Relaxed surfaces of HfCsCuTe3 (Cmcm)

Miller indices refer to the conventional cell with roughly a = 4.1 Å, b = 16.8 Å, c = 10.8 Å. A slab's termination, or an adsorbate's site, needn't be the most stable one. Unless it was free, the lattice is the bulk crystal's, which may come from another functional.

A (010) slab (8 Cs, 8 Cu, 8 Hf and 24 Te atoms), relaxed in r2SCAN+rVV10 with the first 28 atoms held:
48
Lattice="8.251 0 0 0 10.8867 0 0 0 33.3603" pbc="T T F"
Hf 0 0 12.46
Hf 4.125 0 12.46
Hf 0 5.443 12.46
Hf 4.125 5.443 12.46
Cu 2.063 2.722 13.026
Cu 6.188 2.722 13.026
Te 0 8.165 13.479
Te 4.125 8.165 13.479
Te 2.063 0.554 14.425
Te 6.188 0.554 14.425
Te 2.063 4.889 14.425
Te 6.188 4.889 14.425
Cs 2.063 8.165 16.631
Cs 6.188 8.165 16.631
Cs 0 2.722 16.729
Cs 4.125 2.722 16.729
Te 0 5.998 18.935
Te 4.125 5.998 18.935
Te 0 10.332 18.935
Te 4.125 10.332 18.935
Te 2.063 2.722 19.881
Te 6.188 2.722 19.881
Cu 0 8.165 20.335
Cu 4.125 8.165 20.335
Hf 2.063 0 20.901
Hf 6.188 0 20.901
Hf 2.063 5.443 20.901
Hf 6.188 5.443 20.901
Cs 8.199 8.165 8.489
Cs 2.1 2.722 8.609
Te 2.081 6.015 10.479
Te 6.167 5.99 10.5
Te 2.081 10.315 10.479
Te 6.167 10.34 10.5
Te 4.166 2.722 11.449
Te 8.215 2.722 11.438
Cu 2.068 8.165 11.905
Cu 6.18 8.165 11.885
Cu 4.134 2.722 21.476
Cu 8.245 2.722 21.455
Te 2.099 8.165 21.922
Te 6.148 8.165 21.911
Te 4.147 0.547 22.86
Te 8.233 0.571 22.881
Te 4.147 4.896 22.86
Te 8.233 4.872 22.881
Cs 8.214 8.165 24.751
Cs 2.114 2.722 24.871

A (001) slab (4 Cs, 4 Cu, 4 Hf and 12 Te atoms), relaxed in r2SCAN+rVV10 with the first 6 atoms held:
24
Lattice="4.1255 0 0 0 16.8822 0 0 0 27.2667" pbc="T T F"
Cu 2.063 0.566 13.633
Cs 0 4.27 13.633
Te 2.063 7.421 13.633
Cu 0 9.007 13.633
Cs 2.063 12.711 13.633
Te 0 15.862 13.633
Te 2.063 9.453 7.908
Cs 0 12.554 8.483
Cu 0 8.27 8.636
Te 2.063 15.35 9.921
Te 0 6.449 10.342
Hf 2.063 8.446 10.609
Hf 0 0.04 11.163
Te 2.063 2.026 11.395
Te 0 10.362 11.476
Te 2.063 1.921 15.79
Te 0 10.467 15.872
Hf 2.063 8.481 16.104
Hf 0 0.005 16.658
Te 2.063 14.89 16.925
Te 0 6.909 17.345
Cu 2.063 16.711 18.631
Cs 2.063 4.113 18.784
Te 0 1.012 19.359

A (130) slab (8 Cs, 8 Cu, 8 Hf and 24 Te atoms), relaxed in r2SCAN+rVV10 with the first 22 atoms held:
48
Lattice="10.4665 0 0 0 10.8867 0 0 0 29.0195" pbc="T T F"
Cs 9.032 8.165 12.043
Te 2.326 8.165 12.243
Te 5.954 5.998 12.345
Te 5.954 10.332 12.345
Hf 3.149 0 12.846
Hf 3.149 5.443 12.846
Te 0.344 0.554 13.348
Te 0.344 4.889 13.348
Te 3.971 2.722 13.449
Cs 7.733 2.722 13.649
Cu 1.473 2.722 14.175
Cu 2.386 8.165 14.844
Cs 6.592 8.165 15.371
Te 10.354 8.165 15.57
Te 3.515 5.998 15.672
Te 3.515 10.332 15.672
Hf 0.71 0 16.173
Hf 0.71 5.443 16.173
Te 8.371 0.554 16.675
Te 8.371 4.889 16.675
Te 1.532 2.722 16.776
Cs 5.294 2.722 16.976
Cs 0.884 8.165 8.502
Te 8.261 5.955 8.826
Te 4.615 8.165 8.842
Te 8.261 10.375 8.826
Cu 7.111 8.165 8.88
Te 6.234 2.722 9.674
Hf 5.669 5.538 9.678
Hf 5.669 10.792 9.678
Te 2.826 0.536 10
Cs 10.15 2.722 9.982
Te 2.826 4.907 10
Cu 3.888 2.722 10.878
Cu 4.818 8.165 11.436
Cu 9.508 2.722 17.583
Cu 10.438 8.165 18.142
Te 1.032 5.979 19.019
Cs 4.175 8.165 19.038
Te 1.032 10.351 19.019
Hf 8.656 0.095 19.341
Hf 8.656 5.348 19.341
Te 8.091 8.165 19.346
Cu 7.215 2.722 20.14
Te 6.064 0.512 20.194
Te 9.711 2.722 20.177
Te 6.064 4.932 20.194
Cs 2.975 2.722 20.518

A (011) slab (6 Cs, 6 Cu, 6 Hf and 18 Te atoms), relaxed in r2SCAN+rVV10 with the first 14 atoms held:
36
Lattice="4.1255 0 0 0 20.0881 0 0 0 30.7174" pbc="T T F"
Cu 2.063 12.237 12.765
Cu 0 3.145 13.378
Te 0 13.57 13.624
Te 2.063 9.886 13.828
Te 0 19.33 14.759
Cs 2.063 16.219 15.332
Hf 2.063 1.194 15.359
Cs 2.063 6.257 15.385
Hf 0 11.238 15.359
Te 0 3.146 15.958
Te 2.063 12.59 16.89
Te 0 8.906 17.093
Cu 0 19.331 17.339
Cu 2.063 10.239 17.953
Cu 0 5.108 8.802
Te 2.063 6.481 8.76
Te 0 2.674 9.26
Te 2.063 12.163 10.125
Hf 2.063 4.208 10.611
Cs 0 8.902 10.7
Te 2.063 15.983 10.781
Hf 0 14.001 10.939
Cs 0 19.276 10.893
Te 0 5.478 12.295
Te 2.063 1.847 12.523
Te 2.063 0.541 18.195
Te 0 16.998 18.422
Cs 0 3.2 19.824
Hf 0 8.475 19.779
Te 2.063 6.493 19.936
Cs 0 13.574 20.017
Hf 2.063 18.268 20.107
Te 2.063 10.313 20.592
Te 0 19.802 21.457
Cu 0 17.368 21.916
Te 2.063 15.995 21.958
